Relaxed structures: AgIn2PSe2

In AgIn2PSe2, one Se atom in 10 was replaced by S or Bi. All runs used one cell of 30 atoms, in which the atoms and the lattice relaxed.

AgIn2PSe2 (I-4m2), relaxed in HSE12:
{"group": "I-4m2", "cell": {"a": 4.193, "c": 18.595}, "sites": [["Ag", "2a", 0, 0, 0], ["In", "4e", 0, 0, 0.3282], ["P", "2c", 0, 0.5, 0.25], ["Se", "4f", 0, 0.5, 0.5885]]}

S substituting for Se in AgIn2PSe2 (I-4m2), 1 in 10, relaxed in HSE06:
30
Lattice="4.1862 8.3937 0 8.3723 -4.1968 0 -2.093 6.2953 -9.2704" pbc="T T T"
Ag 2.092 6.152 -9.194
Ag 6.281 10.636 -9.194
Se 6.249 4.207 -7.656
Se 2.087 8.353 -7.662
Se 6.286 8.435 -7.662
Se 2.123 12.581 -7.656
S 2.093 4.197 -7.544
In 0.039 4.194 -6.104
In 4.147 4.199 -6.104
In 8.359 4.195 -6.106
In 4.186 8.394 -6.105
In 8.386 8.395 -6.106
P 8.372 6.295 -4.655
P 4.186 2.101 -4.648
P 8.372 2.096 -4.648
P 4.175 6.298 -4.645
P 4.197 10.49 -4.645
In 2.101 2.087 -3.176
In 6.279 2.098 -3.182
In 2.086 6.307 -3.176
In 6.276 6.29 -3.193
In 10.469 6.3 -3.193
Se 2.115 -0.016 -1.625
Se 6.25 -0.004 -1.629
Se 2.093 4.197 -1.634
Se 6.309 4.201 -1.629
Se 10.443 4.213 -1.625
Ag 8.359 0.028 -0.007
Ag 4.2 4.169 -0.007
Ag 4.186 8.394 -0.014

S substituting for Se in AgIn2PSe2 (I-4m2), 1 in 10, relaxed in PBEsol:
30
Lattice="4.1674 8.364 0 8.3353 -4.1823 0 -2.0839 6.2732 -9.0936" pbc="T T T"
Ag 2.082 6.119 -9.004
Ag 6.253 10.609 -9.004
Se 6.222 4.192 -7.583
Se 2.077 8.32 -7.587
Se 6.258 8.408 -7.587
Se 2.113 12.536 -7.583
S 2.084 4.182 -7.463
In 0.034 4.178 -6.011
In 4.133 4.186 -6.011
In 8.322 4.181 -6.015
In 4.167 8.364 -6.014
In 8.348 8.365 -6.015
P 4.168 2.094 -4.561
P 8.335 2.088 -4.561
P 4.156 6.277 -4.557
P 8.335 6.273 -4.568
P 4.179 10.451 -4.557
In 2.093 2.079 -3.09
In 6.251 2.091 -3.097
In 2.075 6.285 -3.09
In 6.249 6.268 -3.109
In 10.422 6.277 -3.109
Se 2.113 -0.017 -1.524
Se 6.214 -0.005 -1.529
Se 2.084 4.182 -1.534
Se 6.289 4.186 -1.529
Se 10.39 4.198 -1.524
Ag 8.316 0.029 -0.009
Ag 4.187 4.153 -0.009
Ag 4.167 8.364 -0.021

S substituting for Se in AgIn2PSe2 (I-4m2), 1 in 10, relaxed in r2SCAN:
30
Lattice="4.1841 8.3898 0 8.3683 -4.195 0 -2.0921 6.2924 -9.2427" pbc="T T T"
Ag 2.093 6.116 -9.169
Ag 6.275 10.664 -9.169
Se 6.246 4.207 -7.657
Se 2.085 8.333 -7.666
Se 6.283 8.447 -7.666
Se 2.122 12.573 -7.657
S 2.092 4.195 -7.527
In 0.032 4.192 -6.087
In 4.152 4.198 -6.087
In 8.356 4.193 -6.099
In 4.184 8.39 -6.101
In 8.38 8.392 -6.099
P 4.186 2.098 -4.633
P 8.367 2.096 -4.633
P 4.174 6.298 -4.632
P 8.368 6.292 -4.644
P 4.194 10.481 -4.632
In 2.1 2.086 -3.159
In 6.276 2.097 -3.162
In 2.085 6.304 -3.159
In 6.274 6.288 -3.177
In 10.462 6.296 -3.177
Se 2.117 -0.016 -1.598
Se 6.248 -0.006 -1.603
Se 2.092 4.195 -1.609
Se 6.304 4.201 -1.603
Se 10.435 4.211 -1.598
Ag 8.355 0.038 -0.001
Ag 4.197 4.157 -0.001
Ag 4.184 8.39 -0.015

S substituting for Se in AgIn2PSe2 (I-4m2), 1 in 10, relaxed in HSE12:
30
Lattice="4.1767 8.3747 0 8.3532 -4.1873 0 -2.0883 6.281 -9.2639" pbc="T T T"
Ag 2.087 6.14 -9.189
Ag 6.267 10.609 -9.189
Se 6.235 4.197 -7.642
Se 2.082 8.334 -7.649
Se 6.272 8.415 -7.649
Se 2.118 12.552 -7.642
S 2.088 4.187 -7.531
In 0.04 4.185 -6.098
In 4.137 4.19 -6.098
In 8.34 4.186 -6.099
In 4.177 8.375 -6.098
In 8.367 8.377 -6.099
P 8.353 6.281 -4.651
P 4.176 2.097 -4.644
P 8.354 2.091 -4.644
P 4.166 6.283 -4.642
P 4.188 10.466 -4.642
In 2.096 2.082 -3.175
In 6.265 2.094 -3.182
In 2.081 6.293 -3.175
In 6.262 6.276 -3.193
In 10.445 6.286 -3.193
Se 2.11 -0.016 -1.631
Se 6.236 -0.004 -1.636
Se 2.088 4.187 -1.64
Se 6.294 4.191 -1.636
Se 10.42 4.203 -1.631
Ag 8.34 0.027 -0.006
Ag 4.19 4.161 -0.006
Ag 4.177 8.375 -0.013

Bi substituting for Se in AgIn2PSe2 (I-4m2), 1 in 10, spin-polarized, relaxed in HSE06:
30
Lattice="4.2503 8.3523 0 8.4998 -4.1757 0 -2.1247 6.264 -9.3932" pbc="T T T"
Ag 6.375 2.088 -9.283
Ag 6.442 6.315 -9.315
Ag 2.059 10.39 -9.315
Bi 2.125 4.176 -8.103
Se 6.456 4.207 -7.677
Se 2.142 8.286 -7.654
Se 6.358 8.418 -7.654
Se 2.045 12.498 -7.677
In -0.002 4.183 -6.205
In 4.253 4.169 -6.205
In 8.513 4.163 -6.102
In 4.25 8.352 -6.088
In 8.487 8.366 -6.102
P 4.252 2.106 -4.653
P 8.498 2.071 -4.653
P 4.289 6.236 -4.668
P 4.212 10.468 -4.668
P 8.5 6.264 -4.633
In 2.098 2.117 -3.252
In 2.153 6.235 -3.252
In 6.375 2.088 -3.236
In 6.377 6.264 -3.196
In 10.623 6.265 -3.196
Se 2.041 0.036 -1.66
Se 10.709 4.14 -1.66
Se 6.475 0.018 -1.635
Se 2.125 4.176 -1.639
Se 6.275 4.159 -1.635
Ag 4.25 0.341 -0.288
Ag 8.5 3.835 -0.288

Bi substituting for Se in AgIn2PSe2 (I-4m2), 1 in 10, spin-polarized, relaxed in PBEsol:
30
Lattice="4.2343 8.2949 0 8.4685 -4.1473 0 -2.1171 6.2211 -9.229" pbc="T T T"
Ag 6.423 6.311 -9.151
Ag 2.045 10.279 -9.151
Ag 6.351 2.074 -9.086
Bi 2.117 4.147 -8.076
Se 6.434 4.2 -7.611
Se 2.134 8.222 -7.563
Se 6.335 8.368 -7.563
Se 2.035 12.39 -7.611
In 4.218 4.141 -6.15
In 0.016 4.154 -6.15
In 8.475 4.135 -6.007
In 4.234 8.295 -5.983
In 8.462 8.307 -6.007
P 8.465 2.044 -4.576
P 4.238 2.104 -4.576
P 4.277 6.176 -4.588
P 4.192 10.413 -4.588
P 8.469 6.221 -4.536
In 2.089 2.107 -3.182
In 6.351 2.074 -3.159
In 2.145 6.188 -3.182
In 6.35 6.22 -3.109
In 10.587 6.223 -3.109
Se 2.009 0.045 -1.562
Se 10.694 4.103 -1.562
Se 6.459 0.023 -1.53
Se 2.117 4.147 -1.541
Se 6.244 4.124 -1.53
Ag 4.223 0.347 -0.304
Ag 8.48 3.8 -0.304

Bi substituting for Se in AgIn2PSe2 (I-4m2), 1 in 10, spin-polarized, relaxed in r2SCAN:
30
Lattice="4.2489 8.3434 0 8.4968 -4.1711 0 -2.124 6.2573 -9.3659" pbc="T T T"
Ag 6.444 6.33 -9.291
Ag 2.054 10.357 -9.291
Ag 6.373 2.086 -9.241
Bi 2.124 4.172 -8.151
Se 6.461 4.213 -7.678
Se 2.037 12.474 -7.678
Se 2.144 8.287 -7.631
Se 6.354 8.399 -7.631
In 0.012 4.178 -6.223
In 4.236 4.165 -6.223
In 8.506 4.161 -6.08
In 4.249 8.343 -6.055
In 8.488 8.355 -6.08
P 4.289 6.216 -4.655
P 4.209 10.471 -4.655
P 4.251 2.113 -4.645
P 8.495 2.059 -4.645
P 8.497 6.258 -4.605
In 2.098 2.118 -3.242
In 6.373 2.086 -3.223
In 2.151 6.225 -3.242
In 6.371 6.255 -3.172
In 10.624 6.261 -3.172
Se 2.03 0.042 -1.635
Se 6.472 0.024 -1.603
Se 6.274 4.149 -1.603
Se 10.715 4.13 -1.635
Se 2.124 4.172 -1.613
Ag 4.239 0.375 -0.285
Ag 8.506 3.797 -0.285

Bi substituting for Se in AgIn2PSe2 (I-4m2), 1 in 10, spin-polarized, relaxed in HSE12:
30
Lattice="4.2408 8.3318 0 8.4808 -4.1653 0 -2.12 6.2486 -9.3897" pbc="T T T"
Ag 6.361 2.083 -9.287
Ag 6.425 6.295 -9.313
Ag 2.056 10.368 -9.313
Bi 2.12 4.166 -8.082
Se 6.441 4.194 -7.667
Se 2.04 12.47 -7.667
Se 2.138 8.265 -7.645
Se 6.344 8.398 -7.645
In -0.007 4.173 -6.195
In 4.248 4.159 -6.195
In 8.496 4.153 -6.099
In 4.241 8.332 -6.087
In 8.467 8.345 -6.099
P 4.242 2.099 -4.65
P 8.48 2.067 -4.65
P 4.28 6.223 -4.666
P 4.202 10.441 -4.666
P 8.481 6.249 -4.633
In 2.092 2.112 -3.253
In 2.148 6.219 -3.253
In 6.361 2.083 -3.236
In 6.364 6.249 -3.198
In 10.599 6.249 -3.198
Se 2.04 0.035 -1.669
Se 10.682 4.131 -1.669
Se 6.459 0.017 -1.643
Se 6.262 4.149 -1.643
Se 2.12 4.166 -1.646
Ag 4.241 0.338 -0.286
Ag 8.481 3.828 -0.286
